Relaxed point defects in ScVO4 (I41/a)

Each is one defect in a periodic cell, named by the atoms that it adds and removes. Nearby atoms may have rearranged, and its site needn't be the most stable one. Unless it was free, the lattice is the bulk crystal's, which may come from another functional.

O in place of one V atom (O65Sc16V15, charge -1, atomic moments summing to 1.7 μB), loosely relaxed in r2SCAN:
96
Lattice="-9.7023 0 0 0 -9.7023 0 -4.8512 -4.8512 10.6206" pbc="T T T"
O -6.049 -6.861 0.441
O -3.742 -5.272 0.437
O -8.502 -0.439 0.409
O -3.661 -0.42 0.421
O -1.186 -6.853 0.481
O -8.614 -5.305 0.488
O -5.945 -1.977 0.485
O -1.114 -2.006 0.482
Sc -9.698 -8.495 1.308
Sc -4.844 -8.475 1.324
V -7.317 -6.076 1.339
V -2.437 -5.999 1.323
Sc -9.681 -3.641 1.32
Sc -4.865 -3.643 1.349
V -7.263 -1.24 1.324
V -2.387 -1.179 1.323
O -6.459 -9.69 2.235
O -1.647 -9.572 2.186
O -8.048 -7.394 2.184
O -3.2 -7.278 2.21
O -6.493 -4.847 2.241
O -1.641 -4.715 2.177
O -8.041 -2.544 2.152
O -3.213 -2.428 2.199
O -8.925 -9.704 3.012
O -4.032 -9.605 3.064
O -5.582 -7.348 3.122
O -8.932 -4.861 3.135
O -4.031 -4.778 3.088
O -5.645 -2.548 3.098
O -10.47 -7.286 3.207
O -10.463 -2.351 3.199
V -4.839 -10.923 3.895
Sc -7.268 -8.557 3.978
Sc -2.45 -8.479 3.957
V -4.771 -6.078 3.972
Sc -7.273 -3.702 3.987
Sc -2.381 -3.569 3.989
V -9.677 -10.786 4.126
V -9.661 -6.085 4.135
O -3.595 -11.658 4.825
O -6.05 -10.191 4.842
O -8.27 -6.915 4.82
O -8.434 -11.844 4.872
O -11.017 -9.988 4.907
O -3.456 -6.812 4.854
O -6.037 -5.313 4.874
O -10.953 -5.144 4.9
O -8.415 -9.611 5.462
O -8.432 -4.538 5.73
O -3.602 -9.22 5.772
O -6.042 -7.771 5.776
O -3.578 -4.381 5.76
O -6.157 -2.906 5.772
O -11.021 -2.749 5.771
O -10.669 -7.381 5.882
V -9.721 -3.636 6.534
Sc -7.331 -10.966 6.636
Sc -7.22 -6.112 6.578
Sc -12.189 -10.858 6.653
V -4.838 -8.526 6.747
O -9.73 -8.078 6.668
Sc -12.119 -5.965 6.686
V -4.874 -3.651 6.651
O -8.95 -7.172 7.411
O -8.982 -12.121 7.49
O -4.125 -12.055 7.509
O -5.767 -9.802 7.531
O -4.039 -7.174 7.516
O -5.626 -4.948 7.525
O -10.491 -4.811 7.529
O -10.895 -9.694 7.835
O -8.203 -9.798 8.345
O -6.544 -12.139 8.44
O -13.138 -9.727 8.381
O -6.495 -7.265 8.372
O -8.05 -4.976 8.416
O -12.926 -4.872 8.42
O -11.414 -12.071 8.451
O -11.337 -7.102 8.476
V -12.051 -8.516 9.173
V -7.342 -8.544 9.198
V -7.313 -13.401 9.328
V -12.147 -13.334 9.345
Sc -9.79 -10.879 9.286
Sc -4.93 -10.929 9.288
Sc -4.828 -6.112 9.289
Sc -9.708 -6.035 9.3
O -13.358 -7.759 10.099
O -8.55 -7.715 10.107
O -6.002 -14.161 10.191
O -10.855 -14.133 10.2
O -13.455 -12.552 10.182
O -8.587 -12.573 10.164
O -6.105 -9.297 10.15
O -10.947 -9.253 10.277

O in place of one V atom (O65Sc16V15, charge -3), loosely relaxed in r2SCAN:
96
Lattice="-9.7023 0 0 0 -9.7023 0 -4.8512 -4.8512 10.6206" pbc="T T T"
O -6.057 -6.89 0.434
O -3.749 -5.283 0.431
O -8.453 -0.425 0.39
O -3.603 -0.429 0.413
O -1.212 -6.868 0.482
O -8.623 -5.315 0.481
O -5.895 -1.987 0.488
O -1.087 -2.014 0.5
Sc -9.688 -8.501 1.294
Sc -4.829 -8.489 1.318
V -7.329 -6.099 1.326
V -2.436 -5.977 1.323
Sc -9.645 -3.636 1.314
V -7.238 -1.277 1.299
V -2.346 -1.179 1.349
Sc -4.862 -3.662 1.356
O -1.627 -4.682 2.141
O -6.439 -9.739 2.227
O -1.645 -9.524 2.168
O -8.035 -7.426 2.166
O -3.208 -7.257 2.22
O -6.489 -4.901 2.249
O -8.028 -2.551 2.158
O -3.236 -2.41 2.2
O -8.929 -9.709 2.974
O -4.015 -9.6 3.039
O -5.576 -7.397 3.126
O -8.924 -4.893 3.145
O -4.008 -4.782 3.06
O -5.649 -2.607 3.094
O -10.465 -7.256 3.22
O -10.474 -2.276 3.221
V -4.833 -10.95 3.84
Sc -2.462 -8.463 3.94
V -4.75 -6.097 3.931
Sc -7.287 -8.641 3.999
Sc -7.309 -3.767 4.016
Sc -2.329 -3.485 3.98
V -9.615 -10.696 4.223
V -9.638 -6.114 4.201
O -3.611 -11.632 4.817
O -6.029 -10.246 4.801
O -8.211 -6.967 4.788
O -3.431 -6.789 4.833
O -11.023 -9.918 4.904
O -5.993 -5.354 4.861
O -10.93 -5.023 4.873
O -8.586 -2.389 4.925
O -8.424 -9.742 5.373
O -8.407 -4.667 5.742
O -3.61 -9.196 5.776
O -6.02 -7.834 5.808
O -10.558 -7.134 5.843
O -3.579 -4.35 5.757
O -6.18 -2.945 5.772
O -11.086 -2.684 5.811
V -9.71 -3.605 6.432
Sc -7.395 -11.005 6.556
Sc -7.183 -6.167 6.582
Sc -12.208 -10.808 6.727
O -9.707 -7.938 6.68
Sc -12.087 -5.907 6.658
V -4.879 -3.657 6.655
V -4.816 -8.554 6.82
O -9.011 -12.144 7.482
O -4.142 -12.044 7.508
O -5.847 -9.865 7.488
O -8.877 -7.069 7.467
O -4.002 -7.133 7.486
O -5.594 -4.971 7.521
O -10.453 -4.765 7.482
O -10.974 -9.725 7.912
O -8.234 -9.813 8.338
O -13.321 -9.622 8.341
O -6.561 -12.174 8.44
O -6.42 -7.311 8.377
O -7.999 -4.968 8.448
O -12.897 -4.864 8.421
O -11.446 -12.106 8.486
O -11.306 -7.102 8.476
V -11.97 -8.577 9.087
Sc -4.967 -10.926 9.246
V -7.346 -8.571 9.168
Sc -9.838 -10.865 9.263
Sc -4.761 -6.157 9.287
Sc -9.659 -6.046 9.266
V -12.143 -13.355 9.394
V -7.297 -13.412 9.377
O -6.13 -9.326 10.139
O -13.311 -7.766 10.092
O -8.519 -7.729 10.105
O -10.814 -14.157 10.201
O -5.952 -14.18 10.198
O -8.598 -12.577 10.18
O -13.476 -12.547 10.184
O -10.948 -9.261 10.312

O in place of one V atom (O65Sc16V15, charge -5), loosely relaxed in r2SCAN:
96
Lattice="-9.7023 0 0 0 -9.7023 0 -4.8512 -4.8512 10.6206" pbc="T T T"
O -6.117 -6.894 0.424
O -1.297 -6.877 0.382
O -8.438 -0.387 0.394
O -3.608 -0.404 0.43
O -8.598 -5.316 0.496
O -3.775 -5.296 0.466
O -5.872 -1.983 0.496
O -1.047 -2 0.549
Sc -9.72 -8.493 1.263
Sc -4.865 -8.504 1.328
V -2.45 -5.984 1.319
V -7.246 -1.304 1.283
V -7.351 -6.113 1.381
Sc -9.662 -3.664 1.353
Sc -4.834 -3.642 1.384
V -2.337 -1.184 1.355
O -8.053 -7.483 2.147
O -1.64 -4.691 2.143
O -6.483 -9.761 2.227
O -1.68 -9.522 2.168
O -3.284 -7.237 2.216
O -8.037 -2.563 2.156
O -6.42 -4.923 2.267
O -3.235 -2.37 2.254
O -10.488 -7.236 2.909
O -8.982 -9.705 2.994
O -4.069 -9.58 3.074
O -5.689 -7.423 3.072
O -8.904 -4.949 3.127
O -3.996 -4.717 3.079
O -5.667 -2.58 3.092
O -10.473 -2.295 3.21
V -4.857 -6.069 3.819
V -4.863 -10.925 3.862
Sc -7.346 -8.655 4.004
Sc -2.399 -8.34 3.967
Sc -7.357 -3.811 4.013
Sc -2.333 -3.451 4.021
V -9.66 -10.707 4.243
V -9.784 -6.255 4.162
O -6.097 -10.229 4.797
O -8.351 -6.988 4.781
O -3.659 -6.771 4.782
O -3.657 -11.632 4.855
O -11.099 -9.949 4.871
O -6.034 -5.357 4.85
O -10.763 -4.847 4.892
O -8.604 -2.411 4.919
O -10.974 -7.205 5.296
O -8.49 -9.762 5.392
O -11.095 -12.344 5.84
O -3.67 -9.177 5.797
O -8.281 -4.622 5.825
O -3.513 -4.361 5.765
O -6.155 -2.93 5.758
O -6.07 -7.818 5.852
V -9.695 -3.646 6.388
Sc -7.42 -11.018 6.569
Sc -11.979 -5.977 6.561
V -4.834 -3.635 6.615
Sc -12.227 -10.786 6.713
Sc -7.108 -6.137 6.663
V -4.835 -8.509 6.861
O -9.409 -7.964 6.942
O -10.364 -4.866 7.443
O -9.033 -12.159 7.463
O -4.141 -12.027 7.499
O -5.864 -9.868 7.473
O -3.894 -7.106 7.455
O -5.539 -4.935 7.507
O -8.419 -7.371 7.731
O -10.985 -9.725 7.895
O -6.578 -12.181 8.417
O -8.218 -9.868 8.43
O -13.34 -9.584 8.362
O -12.825 -4.851 8.422
O -11.445 -12.124 8.488
O -6.2 -7.286 8.452
O -11.203 -7.123 8.457
O -7.97 -4.964 8.479
V -11.938 -8.566 9.079
V -7.387 -8.501 9.137
Sc -5.012 -10.878 9.233
Sc -9.853 -10.868 9.256
Sc -4.679 -6.151 9.283
Sc -9.596 -6.072 9.312
V -7.299 -13.385 9.4
V -12.145 -13.347 9.423
O -6.112 -9.292 10.111
O -13.235 -7.713 10.117
O -10.791 -14.169 10.201
O -5.953 -14.189 10.195
O -8.639 -12.57 10.167
O -13.522 -12.534 10.155
O -8.472 -7.712 10.248
O -10.91 -9.244 10.301

O in place of one V atom (O65Sc16V15, charge +2, atomic moments summing to 0.9 μB), loosely relaxed in r2SCAN:
96
Lattice="-9.7023 0 0 0 -9.7023 0 -4.8512 -4.8512 10.6206" pbc="T T T"
O -8.547 -5.25 0.423
O -3.593 -5.18 0.366
O -1.148 -2.015 0.443
O -8.496 -0.387 0.417
O -3.63 -0.385 0.412
O -5.996 -6.853 0.468
O -1.135 -6.808 0.466
O -6.023 -1.981 0.474
Sc -9.673 -8.457 1.319
Sc -4.838 -8.493 1.333
V -7.288 -6.054 1.313
V -2.41 -6.053 1.336
Sc -9.675 -3.648 1.331
Sc -4.855 -3.632 1.34
V -2.421 -1.24 1.314
V -7.277 -1.201 1.356
O -6.453 -9.646 2.225
O -8.047 -7.289 2.238
O -3.206 -7.319 2.21
O -6.485 -4.784 2.18
O -1.614 -4.793 2.209
O -3.174 -2.485 2.233
O -1.513 -9.771 2.27
O -8.081 -2.451 2.265
O -4.001 -9.661 3.046
O -8.886 -9.558 2.984
O -5.599 -7.352 3.136
O -8.9 -4.835 3.094
O -4.038 -4.836 3.074
O -5.629 -2.509 3.083
O -10.509 -7.36 3.152
O -10.432 -2.537 3.182
V -9.922 -10.716 3.781
V -4.827 -10.92 3.932
Sc -7.237 -3.671 3.889
Sc -7.268 -8.519 3.988
Sc -2.509 -8.463 3.973
V -9.692 -6.095 4.006
V -4.813 -6.082 3.992
Sc -2.42 -3.69 4.015
O -11.142 -10.103 4.778
O -6.03 -10.144 4.849
O -6.116 -5.262 4.812
O -3.615 -11.743 4.862
O -8.535 -11.216 4.928
O -3.556 -6.853 4.917
O -10.969 -5.338 4.895
O -8.485 -6.91 4.956
O -8.423 -9.842 5.468
O -8.461 -4.262 5.637
O -3.659 -9.269 5.754
O -6.174 -7.703 5.78
O -3.593 -4.446 5.755
O -11.015 -2.855 5.784
O -6.181 -2.883 5.759
O -11.061 -7.817 5.933
Sc -7.273 -5.919 6.494
Sc -12.259 -10.928 6.574
V -9.733 -3.624 6.637
V -4.872 -3.647 6.617
Sc -7.212 -10.986 6.74
O -10.142 -8.504 6.668
V -4.9 -8.48 6.659
Sc -12.146 -6.044 6.724
O -10.622 -9.603 7.242
O -8.956 -12.062 7.517
O -4.109 -12.068 7.505
O -5.684 -9.747 7.544
O -10.417 -4.988 7.485
O -5.623 -4.924 7.512
O -4.173 -7.216 7.606
O -8.211 -7.241 7.84
O -11.362 -12.028 8.393
O -8.187 -9.86 8.418
O -12.907 -9.72 8.391
O -6.838 -7.246 8.403
O -12.894 -4.866 8.416
O -8.049 -4.786 8.372
O -6.478 -12.068 8.472
O -11.312 -7.179 8.464
V -12.109 -13.305 9.312
V -7.264 -13.327 9.35
Sc -9.721 -11.003 9.337
Sc -4.822 -10.883 9.286
V -12.124 -8.464 9.307
Sc -9.664 -6.031 9.313
V -7.492 -8.667 9.411
Sc -4.791 -6 9.362
O -10.808 -14.093 10.146
O -10.841 -9.295 10.118
O -6.012 -9.225 10.098
O -5.971 -14.12 10.207
O -13.37 -12.51 10.193
O -8.531 -12.507 10.225
O -13.382 -7.676 10.214
O -8.615 -7.672 10.288

O in place of one V atom (O65Sc16V15, charge +4, atomic moments summing to 0.8 μB), loosely relaxed in r2SCAN:
96
Lattice="-9.7023 0 0 0 -9.7023 0 -4.8512 -4.8512 10.6206" pbc="T T T"
O -1.175 -2.065 0.333
O -8.481 -5.257 0.39
O -3.551 -5.144 0.4
O -3.664 -0.362 0.421
O -5.961 -6.822 0.469
O -1.077 -6.836 0.492
O -6.054 -1.962 0.494
O -8.512 -0.4 0.457
V -2.449 -1.302 1.214
Sc -9.63 -8.458 1.327
Sc -4.833 -8.475 1.339
V -7.246 -6.029 1.322
Sc -9.629 -3.658 1.332
Sc -4.876 -3.576 1.345
V -2.34 -6.113 1.372
V -7.276 -1.168 1.41
O -1.486 -9.832 2.196
O -6.46 -9.578 2.219
O -8.041 -7.263 2.228
O -3.204 -7.329 2.233
O -1.597 -4.83 2.224
O -6.474 -4.72 2.166
O -3.164 -2.507 2.186
O -8.101 -2.392 2.341
O -4.022 -9.664 3.075
O -8.874 -9.506 3.064
O -10.532 -7.359 3.133
O -5.595 -7.295 3.11
O -8.883 -4.824 3.068
O -4.034 -4.81 3.081
O -10.471 -2.569 3.114
O -5.625 -2.433 3.09
V -10.086 -10.664 3.565
Sc -7.221 -8.402 3.943
Sc -7.23 -3.658 3.874
V -4.856 -10.874 4.004
Sc -2.544 -8.441 3.994
V -9.701 -6.082 3.971
V -4.797 -6.046 3.999
Sc -2.421 -3.69 4.021
O -11.159 -10.106 4.727
O -6.119 -5.233 4.789
O -3.624 -11.759 4.857
O -6.136 -10.113 4.882
O -8.501 -6.885 4.929
O -3.57 -6.852 4.934
O -10.96 -5.337 4.89
O -8.671 -11.147 4.957
O -8.482 -9.992 5.587
O -8.452 -4.235 5.626
O -3.708 -9.303 5.717
O -6.187 -7.664 5.771
O -3.594 -4.455 5.756
O -6.147 -2.882 5.771
O -10.978 -2.833 5.764
O -11.172 -7.844 5.954
Sc -7.26 -5.83 6.44
Sc -12.266 -10.935 6.546
V -4.914 -8.465 6.64
V -4.85 -3.661 6.642
V -9.722 -3.611 6.64
O -10.228 -8.465 6.732
Sc -12.139 -6.041 6.722
Sc -7.096 -11.03 6.824
O -10.542 -9.703 7.126
O -8.895 -12.09 7.54
O -4.075 -12.075 7.521
O -10.42 -4.97 7.491
O -5.624 -4.94 7.524
O -5.647 -9.728 7.576
O -4.195 -7.227 7.608
O -8.219 -7.245 7.703
O -7.065 -7.479 8.309
O -11.333 -12.021 8.36
O -12.834 -9.71 8.361
O -12.89 -4.871 8.408
O -8.049 -4.865 8.39
O -6.42 -12.096 8.503
O -8.166 -9.851 8.454
O -11.337 -7.163 8.489
V -7.258 -13.367 9.341
V -12.103 -13.292 9.27
Sc -9.731 -11.038 9.323
Sc -4.745 -10.897 9.28
V -12.105 -8.469 9.33
Sc -9.755 -5.984 9.357
Sc -4.727 -6.005 9.38
V -7.554 -8.894 9.702
O -10.779 -9.28 10.095
O -10.826 -14.059 10.153
O -5.981 -14.142 10.214
O -13.347 -12.53 10.182
O -8.479 -12.491 10.239
O -5.957 -9.289 10.153
O -13.378 -7.692 10.242
O -8.609 -7.606 10.264

O in place of one V atom (O65Sc16V15, charge -2, atomic moments summing to 0.9 μB), loosely relaxed in r2SCAN:
96
Lattice="-9.7023 0 0 0 -9.7023 0 -4.8512 -4.8512 10.6206" pbc="T T T"
O -6.053 -6.879 0.438
O -3.742 -5.272 0.43
O -8.473 -0.427 0.396
O -3.624 -0.422 0.418
O -1.196 -6.855 0.484
O -8.613 -5.309 0.478
O -5.911 -1.979 0.488
O -1.102 -2.005 0.484
Sc -9.69 -8.496 1.299
Sc -4.832 -8.477 1.325
V -7.322 -6.086 1.33
V -2.432 -5.98 1.323
Sc -9.657 -3.624 1.3
V -7.246 -1.257 1.309
V -2.36 -1.174 1.34
Sc -4.861 -3.652 1.353
O -6.443 -9.717 2.23
O -1.637 -9.54 2.177
O -8.04 -7.407 2.177
O -3.192 -7.261 2.217
O -6.48 -4.881 2.249
O -1.622 -4.698 2.164
O -8.026 -2.547 2.156
O -3.219 -2.421 2.192
O -8.92 -9.719 2.977
O -4.014 -9.603 3.05
O -5.571 -7.372 3.13
O -8.914 -4.871 3.109
O -4.007 -4.783 3.079
O -5.639 -2.584 3.097
O -10.468 -2.308 3.213
O -10.45 -7.261 3.251
V -4.824 -10.941 3.866
Sc -2.451 -8.482 3.947
Sc -7.293 -8.625 4.006
V -4.742 -6.094 3.953
Sc -7.272 -3.726 4.002
Sc -2.348 -3.524 3.984
V -9.623 -10.733 4.187
V -9.611 -6.058 4.155
O -3.594 -11.644 4.826
O -6.025 -10.228 4.819
O -8.231 -6.934 4.808
O -3.419 -6.8 4.848
O -11.013 -9.962 4.91
O -5.995 -5.334 4.873
O -10.924 -5.109 4.902
O -8.536 -2.321 4.909
O -8.421 -9.664 5.405
O -8.42 -4.642 5.723
O -3.604 -9.208 5.775
O -6.013 -7.806 5.795
O -3.57 -4.365 5.757
O -6.167 -2.927 5.765
O -11.064 -2.733 5.805
O -10.628 -7.36 5.908
Sc -7.394 -10.963 6.548
V -9.708 -3.624 6.471
Sc -7.164 -6.131 6.564
V -4.874 -3.647 6.647
Sc -12.183 -10.811 6.726
O -9.729 -8.054 6.663
Sc -12.119 -5.916 6.69
V -4.819 -8.553 6.8
O -8.937 -7.216 7.388
O -9 -12.149 7.487
O -4.135 -12.048 7.506
O -5.831 -9.839 7.499
O -4.014 -7.144 7.499
O -5.606 -4.955 7.52
O -10.46 -4.802 7.502
O -10.93 -9.698 7.879
O -8.217 -9.811 8.341
O -13.274 -9.651 8.348
O -6.56 -12.166 8.426
O -6.465 -7.291 8.362
O -8.029 -5.002 8.418
O -12.911 -4.857 8.42
O -11.438 -12.093 8.473
O -11.311 -7.092 8.474
V -11.99 -8.565 9.108
V -7.34 -8.569 9.178
V -7.308 -13.417 9.333
Sc -9.828 -10.856 9.265
Sc -4.956 -10.924 9.254
Sc -4.785 -6.139 9.289
Sc -9.697 -6.016 9.306
V -12.148 -13.339 9.38
O -6.112 -9.307 10.148
O -13.318 -7.76 10.087
O -8.542 -7.717 10.079
O -5.979 -14.167 10.185
O -10.831 -14.143 10.205
O -8.588 -12.574 10.159
O -13.471 -12.544 10.182
O -10.952 -9.258 10.305

O in place of one V atom (O65Sc16V15, charge -4, atomic moments summing to 0.9 μB), loosely relaxed in r2SCAN:
96
Lattice="-9.7023 0 0 0 -9.7023 0 -4.8512 -4.8512 10.6206" pbc="T T T"
O -6.111 -6.888 0.426
O -1.297 -6.869 0.398
O -8.445 -0.397 0.402
O -3.615 -0.409 0.429
O -8.597 -5.311 0.505
O -3.758 -5.287 0.469
O -5.866 -1.982 0.483
O -1.03 -2.008 0.541
Sc -9.724 -8.493 1.279
Sc -4.864 -8.501 1.34
V -2.448 -5.985 1.339
V -7.237 -1.299 1.283
V -2.328 -1.176 1.335
V -7.346 -6.113 1.381
Sc -9.661 -3.67 1.375
Sc -4.838 -3.641 1.378
O -8.034 -2.564 2.146
O -6.486 -9.76 2.234
O -1.679 -9.53 2.18
O -8.057 -7.476 2.154
O -3.287 -7.237 2.228
O -1.638 -4.688 2.162
O -3.215 -2.382 2.215
O -6.43 -4.915 2.266
O -10.492 -7.229 2.936
O -8.977 -9.705 3.019
O -4.071 -9.577 3.076
O -5.691 -7.414 3.074
O -4.004 -4.712 3.076
O -5.66 -2.57 3.083
O -8.922 -4.939 3.153
O -10.468 -2.284 3.227
V -4.86 -6.062 3.82
V -4.866 -10.918 3.864
Sc -7.336 -8.652 4.017
Sc -2.408 -8.336 3.984
Sc -7.356 -3.791 4.01
Sc -2.342 -3.451 4.018
V -9.667 -10.71 4.249
V -9.784 -6.242 4.181
O -3.647 -11.623 4.843
O -6.099 -10.23 4.807
O -8.35 -6.974 4.796
O -3.662 -6.756 4.789
O -6.044 -5.346 4.848
O -11.086 -9.938 4.895
O -10.778 -4.843 4.912
O -8.587 -2.373 4.924
O -10.981 -7.194 5.331
O -8.478 -9.723 5.435
O -11.09 -12.339 5.843
O -3.669 -9.173 5.789
O -6.07 -7.813 5.838
O -8.293 -4.602 5.823
O -3.527 -4.341 5.762
O -6.153 -2.928 5.755
V -9.705 -3.641 6.404
Sc -12.015 -5.95 6.549
Sc -7.418 -11.012 6.57
Sc -7.098 -6.105 6.626
V -4.845 -3.629 6.625
Sc -12.236 -10.789 6.707
V -4.839 -8.508 6.848
O -9.36 -8.119 6.863
O -9.033 -12.162 7.476
O -4.143 -12.023 7.506
O -5.865 -9.855 7.493
O -3.918 -7.108 7.453
O -10.374 -4.859 7.462
O -5.543 -4.939 7.514
O -8.471 -7.412 7.608
O -10.978 -9.754 7.899
O -6.57 -12.2 8.422
O -8.196 -9.888 8.443
O -13.324 -9.592 8.353
O -6.243 -7.3 8.424
O -11.166 -7.135 8.4
O -12.834 -4.864 8.432
O -11.45 -12.141 8.496
O -7.974 -5.003 8.474
V -11.914 -8.569 9.056
V -7.339 -8.536 9.149
Sc -4.992 -10.892 9.234
Sc -9.841 -10.889 9.265
Sc -4.689 -6.155 9.283
Sc -9.649 -6.006 9.318
V -12.163 -13.35 9.429
V -7.303 -13.406 9.39
O -6.1 -9.289 10.138
O -13.2 -7.719 10.071
O -10.807 -14.166 10.222
O -5.969 -14.198 10.21
O -8.635 -12.584 10.162
O -13.534 -12.536 10.162
O -8.455 -7.705 10.159
O -10.899 -9.24 10.288

O in place of one V atom (O65Sc16V15, charge -6, atomic moments summing to 1 μB), loosely relaxed in r2SCAN:
96
Lattice="-9.7023 0 0 0 -9.7023 0 -4.8512 -4.8512 10.6206" pbc="T T T"
O -3.236 -3.03 0.079
O -1.341 -6.921 0.366
O -8.493 -5.349 0.431
O -5.841 -1.968 0.408
O -8.495 -0.429 0.38
O -3.676 -0.446 0.35
O -6.137 -6.83 0.49
O -3.722 -5.401 0.49
O -0.944 -2.016 0.558
V -7.233 -1.309 1.202
V -2.374 -1.255 1.231
Sc -9.803 -8.522 1.296
Sc -4.921 -8.487 1.335
Sc -9.603 -3.737 1.334
V -2.414 -6.041 1.394
Sc -4.786 -3.64 1.399
V -7.385 -6.107 1.486
O -1.754 -9.599 2.097
O -8.128 -7.534 2.136
O -1.613 -4.678 2.136
O -7.994 -2.568 2.101
O -6.52 -9.776 2.192
O -3.367 -7.279 2.22
O -6.319 -4.899 2.263
O -3.215 -2.254 2.373
O -10.611 -7.251 2.907
O -9.026 -9.728 3.009
O -8.778 -4.988 2.986
O -4.134 -9.543 3.096
O -5.771 -7.403 3.07
O -3.942 -4.702 3.077
O -5.643 -2.572 3.07
O -10.415 -2.344 3.24
V -4.885 -6.046 3.773
V -4.853 -10.927 3.865
Sc -2.424 -8.332 3.95
Sc -7.356 -3.816 3.94
Sc -7.381 -8.689 3.996
Sc -2.333 -3.448 4.019
V -9.69 -10.735 4.245
V -9.777 -6.281 4.239
O -6.14 -10.263 4.777
O -11.135 -9.97 4.832
O -8.296 -7.011 4.774
O -3.7 -6.757 4.753
O -6.039 -5.343 4.827
O -3.674 -11.619 4.896
O -10.786 -4.852 4.883
O -8.559 -2.387 4.911
O -8.535 -9.734 5.445
O -11.004 -7.286 5.363
O -8.355 -4.644 5.735
O -3.533 -4.356 5.746
O -11.079 -12.302 5.806
O -3.666 -9.167 5.779
O -6.093 -7.857 5.799
O -6.151 -2.95 5.763
V -9.696 -3.604 6.341
Sc -7.409 -11.006 6.538
Sc -12.018 -5.989 6.497
Sc -7.183 -6.169 6.601
V -4.851 -3.664 6.628
Sc -12.207 -10.748 6.709
V -4.871 -8.518 6.813
O -8.813 -7.212 7.214
O -9.036 -12.119 7.437
O -5.781 -9.927 7.437
O -3.986 -7.108 7.422
O -10.462 -4.75 7.443
O -4.113 -12.071 7.516
O -5.571 -4.978 7.492
O -10.863 -9.678 7.805
O -13.219 -9.634 8.345
O -11.299 -7.061 8.31
O -6.559 -12.197 8.408
O -6.293 -7.391 8.399
O -12.886 -4.861 8.411
O -8 -4.919 8.371
O -11.469 -12.045 8.512
O -8.095 -9.907 8.508
O -8.772 -7.458 8.614
V -11.851 -8.551 9.003
Sc -4.951 -10.903 9.207
Sc -9.784 -5.81 9.16
Sc -9.817 -10.876 9.257
V -7.32 -8.561 9.314
Sc -4.715 -6.199 9.268
V -7.322 -13.398 9.358
V -12.24 -13.301 9.369
O -13.162 -7.737 10.041
O -13.599 -12.562 10.147
O -8.701 -12.616 10.105
O -5.921 -9.318 10.143
O -6.008 -14.242 10.16
O -10.939 -14.085 10.243
O -10.787 -9.19 10.218

Sc in place of one O atom (O63Sc17V16, charge +3, atomic moments summing to 1.9 μB), loosely relaxed in r2SCAN:
96
Lattice="-9.7023 0 0 0 -9.7023 0 -4.8512 -4.8512 10.6206" pbc="T T T"
O -1.235 -6.83 0.326
O -6.082 -6.872 0.43
O -3.765 -5.265 0.403
O -5.971 -1.977 0.449
O -3.567 -0.367 0.43
O -8.612 -5.327 0.473
O -1.131 -1.951 0.521
O -8.592 -0.352 0.48
Sc -9.762 -8.362 1.074
Sc -4.851 -8.487 1.229
V -2.487 -6.039 1.251
Sc -9.71 -3.642 1.267
Sc -4.894 -3.621 1.261
V -7.303 -1.206 1.29
V -7.338 -6.127 1.352
V -2.36 -1.146 1.406
O -3.182 -7.38 2.111
O -8.102 -2.454 2.141
O -8.074 -7.5 2.218
O -6.542 -4.833 2.177
O -1.669 -4.841 2.169
O -3.21 -2.438 2.206
O -1.413 -9.583 2.278
O -6.657 -9.702 2.352
O -4.094 -9.692 3.006
O -8.912 -4.753 3.026
O -4.106 -4.833 3.01
O -5.493 -7.268 3.07
O -5.641 -2.53 3.097
O -10.472 -7.245 3.165
O -10.557 -2.676 3.173
Sc -2.697 -8.462 3.877
Sc -2.583 -3.759 3.908
Sc -7.277 -3.633 3.932
V -4.839 -10.979 3.956
Sc -6.84 -8.37 4.039
V -9.662 -5.884 4.041
V -4.807 -5.992 4.055
Sc -9.656 -8.671 4.359
V -10.076 -11.671 4.615
O -8.381 -11.59 4.681
O -8.394 -6.94 4.735
O -3.568 -11.732 4.843
O -10.965 -10.186 4.76
O -3.494 -6.841 4.844
O -6.149 -5.242 4.824
O -5.999 -10.101 4.906
O -11.021 -5.239 4.857
O -8.504 -4.543 5.615
O -3.552 -9.281 5.748
O -10.809 -7.813 5.744
O -3.672 -4.501 5.652
O -6.169 -2.83 5.723
O -8.377 -9.226 5.788
O -5.963 -7.588 5.755
O -10.916 -2.886 5.826
Sc -7.267 -10.834 6.617
Sc -12.038 -6.129 6.633
Sc -7.255 -6.003 6.617
V -4.887 -3.631 6.57
Sc -12.202 -10.935 6.727
V -4.777 -8.484 6.677
V -9.498 -3.781 6.945
V -9.627 -8.502 7.07
O -8.877 -11.928 7.448
O -4.104 -12.09 7.474
O -10.597 -9.921 7.54
O -5.691 -9.668 7.545
O -5.65 -4.863 7.497
O -3.962 -7.253 7.559
O -8.775 -7.051 7.589
O -10.549 -5.042 7.581
O -8.216 -9.578 8.339
O -11.163 -7.397 8.321
O -8.162 -4.673 8.251
O -11.319 -12.204 8.394
O -6.519 -11.975 8.393
O -12.983 -9.792 8.414
O -6.432 -7.116 8.448
O -12.912 -4.95 8.415
V -12.136 -13.398 9.312
V -7.283 -13.236 9.263
Sc -9.758 -10.91 9.253
Sc -4.89 -10.872 9.267
V -12.134 -8.519 9.251
V -7.286 -8.39 9.256
Sc -9.685 -6.051 9.312
Sc -4.83 -6.032 9.29
O -6.035 -14.11 10.089
O -13.433 -12.52 10.079
O -8.604 -12.521 10.132
O -10.917 -9.288 10.178
O -6.071 -9.229 10.155
O -13.34 -7.672 10.156
O -8.53 -7.667 10.195
O -10.88 -14.173 10.257
